Relaxed structures: Fd-3m MgCu2(111) on P63/mmc Ti(0001)

1 cell of MgCu2(111) on 3 of Ti(0001), with [1-10] along [1-100]; the film is strained by +3.4% and +3.4% in the plane and −2.2% along its normal. The learned potential PET-MAD placed the film on the substrate, for up to three pairs of terminations. DFT then relaxed up to 6 Å on each side of the interface, with the rest of the substrate held and the rest of the film rigid, and the same atoms of each slab alone.

The interface (12 Cu, 6 Mg and 15 Ti atoms), relaxed in r2SCAN+rVV10:
33
Lattice="0 5.0749 0 -4.395 -2.5375 0 0 0 34.56" pbc="T T F"
Ti -2.939 -1.69 6.689
Ti -1.474 0.847 6.689
Ti -0.009 3.385 6.689
Ti -2.93 1.691 8.86
Ti 0 1.691 8.86
Ti -1.465 4.228 8.86
Ti -2.93 -1.692 11.22
Ti -1.465 0.846 11.22
Ti 0 3.383 11.22
Ti -1.482 -0.755 13.54
Ti -0.076 1.636 13.537
Ti -2.849 1.657 13.541
Ti -2.939 -1.693 15.678
Ti -0.006 3.377 15.651
Ti -1.465 0.848 15.995
Cu -3.651 -0.41 17.82
Cu -3.679 2.108 17.823
Cu -1.454 3.361 17.819
Mg -1.46 0.838 19.181
Cu -2.929 3.372 19.788
Mg -4.392 0.836 20.256
Cu -2.192 -0.428 21.72
Cu -0.009 0.837 21.718
Cu -2.194 2.097 21.719
Mg -0.004 3.374 23.218
Cu -1.468 0.836 23.678
Mg -2.934 3.374 24.118
Cu -2.938 0.835 25.628
Cu -0.736 2.108 25.628
Cu -0.738 4.638 25.628
Mg -2.934 3.373 27.095
Cu -0.006 3.376 27.578
Mg -1.47 0.836 27.928

The strained slab of Fd-3m MgCu2(111) alone (12 Cu and 6 Mg atoms), relaxed in r2SCAN+rVV10:
18
Lattice="0 5.0749 0 -4.395 -2.5375 0 0 0 23.04" pbc="T T F"
Cu -3.663 -0.405 6.527
Cu -3.669 2.074 6.535
Cu -1.425 3.378 6.527
Mg -1.454 0.836 7.715
Cu -2.924 3.366 8.372
Mg -4.383 0.838 8.849
Cu -4.393 -1.701 10.294
Cu -2.186 -0.43 10.296
Cu -2.183 2.098 10.294
Mg -4.391 0.828 11.795
Cu -1.46 0.827 12.255
Mg -2.926 3.365 12.695
Cu -2.93 0.826 14.205
Cu -0.729 2.099 14.205
Cu -0.73 4.629 14.205
Mg -2.927 3.364 15.672
Cu -4.393 0.83 16.155
Mg -1.462 0.827 16.505

The interface (12 Cu, 6 Mg and 15 Ti atoms), relaxed in r2SCAN+rVV10:
33
Lattice="0 5.0749 0 -4.395 -2.5375 0 0 0 34.56" pbc="T T F"
Ti -2.939 -1.69 6.751
Ti -1.474 0.847 6.751
Ti -0.009 3.385 6.751
Ti -2.93 1.691 8.922
Ti 0 1.691 8.922
Ti -1.465 4.228 8.922
Ti -2.93 -1.692 11.282
Ti -1.465 0.846 11.282
Ti 0 3.383 11.282
Ti -4.393 -0.847 13.533
Ti -1.462 4.228 13.542
Ti -2.927 1.689 13.739
Ti -2.935 -1.522 15.847
Ti -1.302 0.759 15.843
Ti -0.142 3.279 15.845
Mg -2.934 1.689 18.066
Cu -0.007 1.692 18.066
Mg -1.472 4.222 18.648
Cu -3.701 -2.089 20.209
Cu -3.684 0.391 20.219
Cu -1.444 1.698 20.221
Mg -1.483 -0.846 21.666
Cu -2.949 1.696 22.152
Mg -0.02 1.688 22.64
Cu -2.223 0.425 24.115
Cu -2.223 2.952 24.114
Cu -0.015 4.225 24.116
Mg -0.023 1.686 25.556
Cu -1.489 -0.848 26.038
Mg -2.954 1.686 26.656
Cu -2.989 -0.852 27.887
Cu -0.739 0.451 27.888
Cu -0.738 2.927 27.887

The strained slab of Fd-3m MgCu2(111) alone (12 Cu and 6 Mg atoms), relaxed in r2SCAN+rVV10:
18
Lattice="0 5.0749 0 -4.395 -2.5375 0 0 0 23.04" pbc="T T F"
Mg -2.903 1.699 6.504
Cu -4.372 -0.844 6.876
Mg -1.449 4.218 7.369
Cu -3.643 0.417 8.82
Cu -1.443 1.684 8.824
Cu -3.646 2.957 8.823
Mg -1.446 4.224 10.314
Cu -2.911 1.688 10.774
Mg -4.385 -0.866 11.234
Cu -2.188 0.415 12.731
Cu -4.375 1.677 12.732
Cu -2.188 2.941 12.73
Mg -4.384 -0.862 14.172
Cu -1.454 4.216 14.654
Mg -2.919 1.675 15.272
Cu -2.954 -0.862 16.503
Cu -0.704 0.44 16.504
Cu -0.704 2.917 16.503

The interface (12 Cu, 6 Mg and 15 Ti atoms), relaxed in r2SCAN+rVV10:
33
Lattice="0 5.0749 0 -4.395 -2.5375 0 0 0 34.56" pbc="T T F"
Ti -2.939 -1.69 6.528
Ti -1.474 0.847 6.528
Ti -0.009 3.385 6.528
Ti -2.93 1.691 8.699
Ti 0 1.691 8.699
Ti -1.465 4.228 8.699
Ti -2.93 -1.692 11.058
Ti -1.465 0.846 11.058
Ti 0 3.383 11.058
Ti -3.113 1.81 13.265
Ti -1.441 3.993 13.278
Ti -4.134 -0.714 13.62
Ti -1.691 0.712 15.169
Ti -4.171 1.229 15.832
Ti -2.464 3.371 15.87
Mg -0.528 1.377 17.409
Cu -2.808 0.097 18.123
Cu -0.713 3.883 18.339
Cu -2.869 2.514 18.352
Mg -0.841 1.328 20.103
Cu -2.294 -1.154 20.29
Mg -3.747 1.33 20.807
Cu -3.749 -1.187 22.328
Cu -1.566 0.068 22.346
Cu -1.572 2.634 22.33
Mg -3.755 1.348 23.812
Cu -0.825 1.351 24.3
Mg -2.29 -1.191 24.707
Cu -0.094 0.087 26.245
Cu -2.286 1.352 26.242
Cu -0.096 2.62 26.242
Mg -2.291 -1.186 27.63
Cu -3.755 1.351 28.118

The strained slab of Fd-3m MgCu2(111) alone (12 Cu and 6 Mg atoms), relaxed in r2SCAN+rVV10:
18
Lattice="0 5.0749 0 -4.395 -2.5375 0 0 0 24" pbc="T T F"
Mg -0.858 1.316 6.531
Cu -3.067 0.07 7.755
Cu -3.067 2.567 7.763
Cu -0.835 3.856 7.755
Mg -0.858 1.319 9.324
Cu -2.322 -1.217 9.703
Mg -3.791 1.313 10.193
Cu -3.787 -1.219 11.683
Cu -1.593 0.047 11.681
Cu -1.591 2.588 11.682
Mg -3.791 1.315 13.164
Cu -0.86 1.318 13.652
Mg -2.326 -1.223 14.06
Cu -0.13 0.055 15.597
Cu -2.322 1.319 15.595
Cu -0.132 2.587 15.595
Mg -2.327 -1.218 16.983
Cu -3.79 1.318 17.47
